Relaxed point defects in Dy2O3 (C2/m)

Each is one defect in a periodic cell, named by the atoms that it adds and removes. Nearby atoms may have rearranged, and its site needn't be the most stable one. Unless it was free, the lattice is the bulk crystal's, which may come from another functional.

One interstitial Cl atom (ClDy30O45, charge +1), loosely relaxed in r2SCAN:
76
Lattice="-5.4484 1.7426 -8.4656 1.5074 -6.9705 -8.4623 -6.9558 -8.7131 -0.0033" pbc="T T T"
Dy -8.556 -10.445 -15.816
Dy -4.757 -7.077 -15.236
O -9.703 -12.138 -14.52
O -4.844 -8.843 -13.999
O -4.82 -5.229 -14.036
O -7.135 -6.964 -13.84
O -7.471 -10.414 -13.74
Dy -2.798 -5.188 -12.862
Dy -9.72 -10.444 -12.815
Dy -6.619 -12.151 -12.632
Dy -6.543 -8.723 -12.616
Dy -6.495 -5.215 -12.607
O -8.945 -12.193 -11.675
O -1.996 -6.945 -11.74
O -9.262 -8.685 -11.505
O -4.518 -8.63 -11.382
O -4.529 -5.244 -11.399
O -4.543 -1.89 -11.41
O -6.696 -13.818 -10.946
O -6.828 -10.364 -10.889
O -6.892 -6.932 -10.94
O -6.847 -3.573 -10.888
Dy -11.39 -8.802 -10.247
Dy -4.713 -10.342 -10.009
Dy -4.796 -6.937 -10.047
Dy -4.727 -3.524 -10.027
Dy -1.16 -7.006 -9.771
Dy -7.862 -12.166 -9.683
Dy -7.979 -5.223 -9.654
Dy -7.864 -8.72 -9.614
O -2.929 -10.394 -8.731
O -9.817 -8.809 -8.684
O -3.048 -6.969 -8.727
O -10.006 -5.288 -8.697
O -2.949 -3.493 -8.748
Cl -5.902 -15.151 -8.574
O -5.343 -12.012 -8.462
O -5.508 -8.648 -8.512
O -5.422 -5.237 -8.46
O -5.541 -1.883 -8.499
O -0.926 -8.653 -8.262
O -0.941 -5.208 -8.298
O -4.873 1.026 -8.295
O -7.873 -10.494 -8.2
O -7.883 -6.946 -8.223
O -7.985 -3.527 -8.214
Dy -2.914 -8.697 -7.273
Dy -9.863 -7.015 -7.28
Dy -2.976 -5.213 -7.339
Dy -2.943 -1.78 -7.278
Dy -6.183 -3.526 -6.957
Dy -6.13 -10.352 -6.919
Dy -6.13 -6.935 -6.916
Dy 0.47 -5.005 -6.545
O -4.037 -10.329 -6.053
O -4.055 -3.545 -6.092
O -4 -6.914 -6.016
O -4.126 -0.092 -6.036
O -6.338 -8.624 -5.553
O -6.38 -5.238 -5.595
O -6.339 -11.917 -5.446
O -1.591 -5.159 -5.428
O -8.928 -6.938 -5.278
O -1.929 -1.697 -5.262
Dy -4.341 -5.129 -4.382
Dy -4.289 -1.729 -4.369
Dy -4.368 -8.678 -4.333
Dy -8.077 -8.664 -4.115
Dy -1.162 -3.388 -4.054
O -3.42 -3.452 -3.216
O -3.867 -6.879 -3.063
O -6.044 -4.961 -3.026
O -6.061 -8.674 -2.917
O -1.244 -1.703 -2.385
Dy -5.975 -6.761 -1.873
Dy -2.375 -3.493 -1.124

One interstitial Cl atom (ClDy30O45, atomic moments summing to 0.9 μB), loosely relaxed in r2SCAN:
76
Lattice="-5.4484 1.7426 -8.4656 1.5074 -6.9705 -8.4623 -6.9558 -8.7131 -0.0033" pbc="T T T"
Dy -8.433 -10.448 -15.75
Dy -4.938 -6.834 -15.079
O -9.52 -12.098 -14.47
O -4.876 -8.72 -13.964
O -7.075 -6.915 -13.868
O -4.863 -5.041 -13.909
O -7.098 -10.512 -13.823
Dy -9.83 -10.418 -12.784
Dy -2.817 -5.279 -12.772
Dy -6.603 -8.693 -12.55
Dy -6.567 -12.251 -12.498
Dy -6.61 -5.179 -12.489
O -8.936 -8.6 -11.787
O -2.003 -6.995 -11.602
O -9.3 -12.216 -11.523
O -4.694 -1.678 -11.549
O -4.579 -8.732 -11.329
O -4.543 -5.339 -11.339
O -6.855 -13.873 -10.813
O -6.879 -10.499 -10.847
O -6.832 -7.014 -10.825
O -6.703 -3.475 -10.819
Dy -4.449 -3.474 -10.26
Dy -11.524 -8.658 -10.194
Dy -4.761 -10.453 -9.997
O -9.747 -10.305 -9.994
Dy -4.752 -7.002 -9.961
Dy -8.07 -12.136 -9.568
Dy -8.034 -8.772 -9.639
Dy -0.924 -6.947 -9.574
Dy -7.826 -5.26 -9.538
O -2.992 -10.46 -8.72
O -2.968 -6.993 -8.682
O -9.911 -5.222 -8.687
O -10.027 -8.655 -8.554
O -3.095 -3.619 -8.53
O -5.487 -15.575 -8.418
O -5.383 -12.172 -8.406
O -5.413 -8.753 -8.408
O -5.589 -5.398 -8.385
Cl -5.493 -1.763 -8.398
O -0.957 -8.736 -8.226
O -7.99 -7.035 -8.159
O -1.003 -5.204 -8.154
O -7.916 -3.465 -8.204
O -7.919 -10.465 -8.096
Dy -2.979 -8.735 -7.299
Dy -10.018 -6.928 -7.234
Dy -3.043 -5.303 -7.218
Dy -2.974 -1.769 -7.223
Dy -6.126 -10.452 -6.886
Dy -6.216 -7.058 -6.892
Dy 0.771 -5.16 -6.886
Dy -6.425 -3.643 -6.61
O -4.018 -10.453 -6.041
O -4.099 -7.069 -6.034
O -4.241 -3.537 -5.971
O -4.249 0.031 -5.994
O -6.421 -12.15 -5.597
O -6.418 -8.777 -5.513
O -6.379 -5.436 -5.425
O -8.982 -6.973 -5.19
O -2.006 -5.231 -5.212
O -2.055 -1.717 -5.211
Dy -4.356 -8.633 -4.34
Dy -4.311 -5.237 -4.279
Dy -4.364 -1.742 -4.324
Dy -8.155 -8.724 -4.081
Dy -1.205 -3.471 -4.133
O -3.448 -6.965 -3.166
O -3.532 -3.485 -3.17
O -6.025 -8.606 -2.897
O -6.039 -5.213 -2.838
O -1.296 -1.708 -2.356
Dy -6.258 -6.932 -1.482
Dy -2.528 -3.494 -1.21

One interstitial Cl atom (ClDy60O90, charge -1), relaxed in r2SCAN:
151
Lattice="-5.4484 8.7131 -8.4656 -5.4484 -8.7131 -8.4656 -13.9116 0 -0.0066" pbc="T T T"
O -20.332 0.025 -16.724
Dy -22.362 -0.004 -15.797
Dy -18.607 0.016 -15.371
O -9.533 -1.744 -14.559
O -16.518 0.038 -14.575
O -9.571 1.683 -14.535
O -18.898 -1.74 -14.198
O -18.801 1.789 -14.07
O -11.84 -0.042 -14.005
O -21.299 0.054 -13.792
O -14.321 1.762 -13.796
O -14.397 -1.743 -13.684
Dy -16.723 1.834 -12.917
Dy -9.772 -3.497 -12.827
Dy -9.772 0.016 -12.825
Dy -9.744 3.475 -12.757
Dy -20.565 -1.741 -12.708
Dy -13.567 -3.517 -12.584
Dy -16.596 -1.739 -12.612
Dy -13.57 0.033 -12.582
Dy -20.51 1.746 -12.599
Dy -13.55 3.454 -12.547
O -15.923 0.207 -11.763
O -8.931 -5.196 -11.653
O -15.951 -3.689 -11.749
O -18.637 -1.735 -11.674
O -8.95 -1.742 -11.72
O -15.882 3.528 -11.701
O -8.933 1.715 -11.65
O -9.015 5.238 -11.614
O -18.415 -5.309 -11.428
O -11.486 -3.474 -11.37
O -11.487 -0.008 -11.367
O -18.412 1.821 -11.427
O -18.442 5.241 -11.365
O -11.471 3.471 -11.329
O -13.755 -5.203 -10.869
O -20.615 -3.505 -10.871
O -13.803 -1.744 -10.878
O -20.621 0.026 -10.868
O -13.75 1.726 -10.871
O -20.727 3.522 -10.875
O -13.748 5.218 -10.893
Dy -18.356 -3.45 -10.313
O -16.629 -1.734 -10.259
Dy -18.369 -0.028 -10.301
Dy -11.666 5.236 -10.057
Dy -18.666 -6.964 -10.012
Dy -11.672 -5.205 -10.025
Dy -11.713 -1.741 -10.047
Dy -11.669 1.726 -10.027
Dy -18.661 3.483 -10.017
Dy -18.648 6.972 -10.023
Dy -15.061 -3.379 -9.675
Dy -7.955 -1.74 -9.736
Dy -15.064 -0.105 -9.675
Dy -14.864 -6.927 -9.631
Dy -7.818 -5.215 -9.612
Dy -7.815 1.736 -9.609
Dy -14.862 3.445 -9.635
Dy -7.937 5.246 -9.622
Dy -14.824 6.972 -9.64
O -9.937 -1.743 -8.772
O -16.867 6.972 -8.757
O -16.895 -6.97 -8.738
O -9.894 -5.214 -8.737
O -9.892 1.733 -8.735
O -16.893 3.488 -8.737
O -9.955 5.248 -8.711
O -17.009 -3.604 -8.58
O -17.01 0.123 -8.574
O -12.408 -6.916 -8.482
Cl -5.475 -1.744 -8.466
O -12.403 3.436 -8.481
O -5.453 5.26 -8.459
O -12.44 6.974 -8.522
O -5.454 8.683 -8.457
O -5.56 -5.365 -8.429
O -12.315 -3.457 -8.414
O -12.312 -0.027 -8.412
O -5.561 1.882 -8.437
O -7.908 -3.447 -8.255
O -7.908 -0.035 -8.254
O -14.881 5.206 -8.261
O -7.95 -6.999 -8.226
O -14.911 -5.186 -8.227
O -14.909 1.704 -8.23
O -7.95 3.521 -8.222
O -7.957 6.973 -8.178
O -14.87 -1.742 -8.118
Dy -9.965 -6.963 -7.34
Dy -16.956 -5.277 -7.259
Dy -9.942 -3.478 -7.339
Dy -16.881 -1.742 -7.29
Dy -9.943 -0.004 -7.34
Dy -16.951 1.796 -7.257
Dy -9.967 3.484 -7.34
Dy -16.909 5.235 -7.332
Dy -10.004 6.974 -7.251
Dy -6.225 -7.023 -6.881
Dy -13.173 -5.181 -6.922
Dy -13.077 -1.742 -6.905
Dy -13.171 1.697 -6.926
Dy -6.217 3.54 -6.887
Dy -13.16 5.214 -6.902
Dy -6.196 6.973 -6.885
Dy -6.395 -3.625 -6.677
Dy -6.399 0.14 -6.675
O -11.052 -5.155 -6.086
O -11.051 1.672 -6.091
O -4.12 3.546 -6.068
O -11.07 5.193 -6.109
O -4.215 -3.523 -6.011
O -10.977 -1.743 -6.034
O -4.219 0.043 -6.009
O -6.362 -1.742 -5.556
O -13.35 3.439 -5.605
O -6.349 -5.376 -5.457
O -13.344 -3.455 -5.549
O -13.343 -0.026 -5.549
O -6.354 1.897 -5.461
O -6.394 5.27 -5.541
O -8.612 -3.524 -5.421
O -8.609 0.041 -5.423
O -15.872 -5.207 -5.254
O -15.868 1.726 -5.254
O -8.884 3.471 -5.324
O -15.844 5.177 -5.332
O -15.933 -1.739 -5.242
Dy -11.275 3.396 -4.452
Dy -4.336 -1.739 -4.366
Dy -11.303 -3.472 -4.325
Dy -11.304 -0.009 -4.324
Dy -4.3 1.755 -4.293
Dy -15.076 -3.478 -4.112
Dy -8.085 -1.742 -4.138
Dy -15.075 -0.002 -4.113
Dy -8.107 1.779 -4.083
Dy -15.058 3.486 -4.134
O -10.423 -1.741 -3.241
O -10.432 1.702 -3.236
O -3.571 -0.004 -3.147
O -6.068 -1.74 -2.923
O -12.991 -0.007 -2.897
O -6.028 1.764 -2.867
O -15.284 -1.738 -2.391
O -8.303 0.015 -2.423
O -15.281 1.711 -2.41
Dy -6.219 -0.001 -1.594
Dy -2.492 -0.013 -1.157
O -4.51 -0.013 -0.245

One interstitial Cl atom (ClDy60O90, charge +3), loosely relaxed in r2SCAN:
151
Lattice="-5.4484 8.7131 -8.4656 -5.4484 -8.7131 -8.4656 -13.9116 0 -0.0066" pbc="T T T"
O -10.888 0.001 -16.87
O -20.344 0.006 -16.667
Dy -22.385 0.008 -15.768
Dy -18.526 0.022 -15.444
O -9.509 -1.803 -14.526
O -16.454 0.053 -14.526
O -9.609 1.804 -14.507
O -18.774 1.738 -14.053
O -18.756 -1.613 -14.002
O -11.776 -0.049 -14.015
O -14.025 1.759 -13.916
O -14.367 -1.771 -13.727
O -21.387 0.047 -13.705
Dy -9.809 -3.484 -12.798
Dy -16.707 -1.699 -12.81
Dy -9.759 -0.014 -12.796
Dy -16.799 1.711 -12.814
Dy -9.504 3.483 -12.833
Dy -13.495 -3.485 -12.61
Dy -20.512 -1.696 -12.593
Dy -13.545 -0.017 -12.609
Dy -20.414 1.713 -12.599
Dy -13.795 3.482 -12.593
O -8.94 -5.199 -11.679
O -8.941 -1.769 -11.677
O -15.824 0.048 -11.706
O -15.941 3.449 -11.69
O -8.75 5.23 -11.717
O -16.254 -3.485 -11.519
O -9.298 1.768 -11.488
O -18.464 -5.35 -11.397
O -11.485 -3.485 -11.378
O -18.464 -1.62 -11.397
O -11.528 -0.049 -11.39
O -18.44 1.734 -11.359
O -11.468 3.808 -11.426
O -18.464 5.228 -11.364
O -13.791 -5.171 -10.88
O -20.629 -3.483 -10.889
O -13.791 -1.8 -10.88
O -20.766 0.055 -10.884
O -13.68 1.817 -10.909
O -20.727 3.416 -10.881
O -13.862 5.229 -10.822
Dy -18.426 -3.485 -10.297
Dy -11.54 1.743 -10.167
Dy -18.696 -6.991 -9.959
Dy -11.69 -5.218 -10.034
Dy -11.69 -1.75 -10.033
Dy -18.694 0.023 -9.962
Dy -18.641 3.487 -10.035
Dy -18.64 6.97 -10.036
Dy -7.895 -5.221 -9.652
Dy -14.897 -3.487 -9.663
Dy -7.898 -1.746 -9.653
Dy -14.832 -6.98 -9.644
Dy -14.83 0.008 -9.646
Dy -7.934 1.751 -9.623
Dy -14.888 3.464 -9.614
Dy -11.926 5.227 -9.641
Dy -7.894 5.229 -9.606
Dy -14.888 6.991 -9.609
O -16.87 0.008 -8.751
O -16.872 -6.979 -8.747
O -9.918 -5.229 -8.744
O -16.932 -3.487 -8.717
O -9.92 -1.739 -8.743
O -9.956 1.745 -8.685
O -16.899 3.496 -8.713
O -9.951 5.228 -8.732
O -16.899 6.959 -8.712
O -12.41 -6.983 -8.546
O -12.412 0.01 -8.543
O -12.406 3.402 -8.486
O -5.514 5.228 -8.514
O -12.402 7.056 -8.488
O -5.45 -5.288 -8.445
O -12.342 -3.486 -8.429
O -5.444 -1.68 -8.441
O -5.44 1.739 -8.401
O -7.895 -6.967 -8.25
O -14.865 -5.223 -8.237
O -7.912 -3.483 -8.203
O -14.865 -1.75 -8.239
O -7.896 -0.002 -8.249
O -14.895 1.735 -8.205
O -7.938 3.485 -8.198
O -14.816 5.227 -8.235
O -7.938 6.972 -8.198
Dy -9.923 -6.962 -7.316
Dy -16.882 -5.247 -7.344
Dy -9.971 -3.484 -7.338
Dy -16.883 -1.724 -7.349
Dy -9.926 -0.007 -7.315
Dy -16.935 1.734 -7.305
Dy -9.959 3.489 -7.281
Dy -16.866 5.228 -7.286
Dy -9.96 6.969 -7.282
Dy -5.964 -3.487 -7.23
Dy -13.078 1.72 -6.979
Dy -13.128 -5.226 -6.912
Dy -13.13 -1.744 -6.91
Dy -6.165 3.493 -6.909
Dy -6.163 6.964 -6.911
Dy -6.312 -6.958 -6.762
Dy -6.307 -0.007 -6.767
Dy -13.36 5.228 -6.619
O -11.041 -5.295 -6.068
O -3.989 -3.485 -6.123
O -11.043 -1.676 -6.068
O -11.007 1.691 -6.06
O -4.062 3.545 -6.062
O -11.15 5.23 -6.057
O -4.159 -0.061 -6.044
O -13.304 -3.486 -5.586
O -13.325 0.005 -5.587
O -6.371 5.229 -5.565
O -6.364 -4.971 -5.486
O -6.366 -2.001 -5.479
O -6.329 1.791 -5.55
O -13.307 3.358 -5.536
O -8.587 -0.016 -5.444
O -15.504 5.228 -5.429
O -15.825 -5.266 -5.262
O -15.822 -1.703 -5.264
O -8.917 3.514 -5.261
O -9.098 -3.486 -5.236
O -15.938 1.698 -5.241
Dy -11.309 -3.486 -4.369
Dy -4.043 -1.735 -4.369
Dy -11.35 0.032 -4.349
Dy -4.31 1.76 -4.333
Dy -11.26 3.442 -4.344
Cl -6.192 -3.473 -4.189
Dy -15.01 -3.486 -4.113
Dy -8.358 -1.738 -4.125
Dy -14.964 0.034 -4.133
Dy -8.098 1.76 -4.142
Dy -15.062 3.442 -4.125
O -10.495 -1.706 -3.223
O -10.377 1.696 -3.238
O -6.019 -2.063 -2.964
O -3.844 -0.022 -3.026
O -12.991 0.011 -2.892
O -6.079 1.793 -2.924
O -15.278 -1.672 -2.417
O -8.234 -0.074 -2.439
O -15.317 1.69 -2.419
Dy -6.096 0.005 -1.696
Dy -2.483 -0.007 -1.158
O -4.506 0 -0.221

One interstitial Cl atom (ClDy60O90, charge +2, atomic moments summing to 0.9 μB), relaxed in r2SCAN:
151
Lattice="-5.4484 8.7131 -8.4656 -5.4484 -8.7131 -8.4656 -13.9116 0 -0.0066" pbc="T T T"
O -20.335 0.012 -16.669
Dy -22.352 -0.002 -15.756
Dy -18.628 -0.008 -15.31
O -9.548 -1.745 -14.516
O -16.525 -0.021 -14.546
O -9.526 1.758 -14.534
O -18.787 -1.735 -13.988
O -11.818 -0.015 -14.036
O -18.769 1.745 -14.007
O -14.325 -1.748 -13.757
O -21.276 0 -13.738
O -14.425 1.697 -13.739
Dy -9.513 3.46 -12.86
Dy -9.758 -3.485 -12.792
Dy -16.702 -1.736 -12.809
Dy -9.758 -0.008 -12.801
Dy -16.74 1.714 -12.812
Dy -13.548 -3.487 -12.604
Dy -20.521 -1.744 -12.57
Dy -13.552 -0.01 -12.605
Dy -20.46 1.713 -12.559
Dy -13.773 3.448 -12.646
O -15.953 -3.485 -11.652
O -15.916 -0.001 -11.653
O -15.949 3.478 -11.668
O -8.783 5.202 -11.706
O -8.981 -5.223 -11.639
O -8.991 -1.74 -11.633
O -9.004 1.744 -11.622
O -11.491 3.677 -11.511
O -18.429 -5.236 -11.413
O -11.492 -3.469 -11.381
O -18.437 -1.716 -11.379
O -11.491 0.037 -11.384
O -18.454 5.217 -11.359
O -18.439 1.721 -11.345
O -13.757 -5.226 -10.878
O -13.749 -1.729 -10.88
O -13.734 1.805 -10.889
O -20.694 -3.483 -10.846
O -20.722 -0.008 -10.844
O -20.697 3.437 -10.849
O -13.832 5.282 -10.788
Dy -18.589 -6.963 -10.092
Dy -11.661 -5.192 -10.055
Dy -18.552 -3.489 -10.141
Dy -11.653 -1.718 -10.072
Dy -11.657 1.765 -10.074
Dy -18.623 6.976 -10.054
Dy -18.625 -0.01 -10.02
Dy -18.619 3.479 -10.039
Dy -11.785 5.328 -9.84
Dy -14.835 -3.474 -9.652
Dy -14.864 -6.971 -9.646
Dy -7.908 -5.232 -9.633
Dy -7.904 -1.75 -9.616
Dy -14.854 0.011 -9.641
Dy -7.89 1.731 -9.607
Dy -14.871 3.502 -9.616
Dy -7.868 5.218 -9.611
Dy -14.901 6.976 -9.579
O -16.865 -3.487 -8.758
O -16.881 -6.985 -8.733
O -9.936 -5.225 -8.723
O -9.936 -1.732 -8.725
O -16.88 -0.009 -8.711
O -9.938 1.755 -8.74
O -16.897 3.475 -8.703
O -9.922 5.229 -8.741
O -16.912 6.968 -8.695
O -12.408 -6.975 -8.458
O -19.322 -5.229 -8.504
O -12.391 -3.47 -8.468
O -12.393 0.065 -8.531
O -12.411 3.512 -8.506
O -5.466 5.213 -8.463
O -5.447 -1.771 -8.423
O -5.464 1.678 -8.399
O -12.445 6.972 -8.431
O -7.929 -6.97 -8.212
O -14.856 -5.227 -8.241
O -7.935 -3.486 -8.189
O -14.871 -1.734 -8.234
O -7.919 -0.012 -8.189
O -14.889 1.749 -8.226
O -7.921 3.475 -8.204
O -14.903 5.228 -8.18
O -7.92 6.968 -8.208
Dy -16.868 -5.235 -7.36
Dy -9.974 -6.971 -7.317
Dy -9.989 -3.475 -7.319
Dy -16.898 -1.762 -7.321
Dy -9.966 0.011 -7.321
Dy -16.915 1.729 -7.297
Dy -9.953 3.493 -7.312
Dy -16.933 5.214 -7.285
Dy -9.948 6.975 -7.298
Dy -6.073 -3.583 -7.086
Dy -6.148 -7.06 -6.956
Dy -13.146 -5.233 -6.882
Dy -13.15 -1.738 -6.898
Dy -6.202 -0.026 -6.851
Dy -13.145 1.752 -6.914
Dy -6.204 3.46 -6.858
Dy -6.196 6.934 -6.876
Dy -13.218 5.231 -6.794
O -11.064 -5.24 -6.079
O -4.024 -3.543 -6.142
O -11.071 -1.694 -6.089
O -11.047 1.75 -6.092
O -4.108 3.471 -6.051
O -11.075 5.224 -6.09
O -4.123 -0.064 -6.042
O -6.56 -5.332 -5.711
O -13.314 -3.474 -5.577
O -13.33 0.02 -5.592
O -13.331 3.458 -5.557
O -6.366 1.705 -5.546
O -6.365 5.211 -5.55
O -6.364 -1.936 -5.42
O -15.805 -5.257 -5.275
O -15.821 -1.736 -5.27
O -8.851 -0.004 -5.306
O -15.854 1.743 -5.285
O -8.866 3.481 -5.296
O -15.815 5.227 -5.285
O -9.074 -3.46 -5.224
Dy -11.307 -3.483 -4.364
Dy -11.307 0.029 -4.376
Dy -11.247 3.485 -4.365
Dy -4.091 -1.709 -4.284
Dy -4.305 1.751 -4.326
Cl -6.203 -3.494 -4.228
Dy -15.013 -3.486 -4.108
Dy -8.336 -1.722 -4.071
Dy -15.03 0.027 -4.125
Dy -8.099 1.749 -4.128
Dy -15.067 3.477 -4.128
O -10.514 -1.715 -3.196
O -3.434 0.043 -3.192
O -10.491 1.741 -3.198
O -12.999 -0.003 -2.93
O -6.04 1.757 -2.895
O -5.854 -1.642 -2.753
O -15.255 -1.731 -2.393
O -8.331 -0.018 -2.396
O -15.244 1.763 -2.392
Dy -6.259 0.089 -1.51
Dy -2.435 0 -1.149
O -4.479 -0.001 -0.253
O -13.912 0.004 -0.013
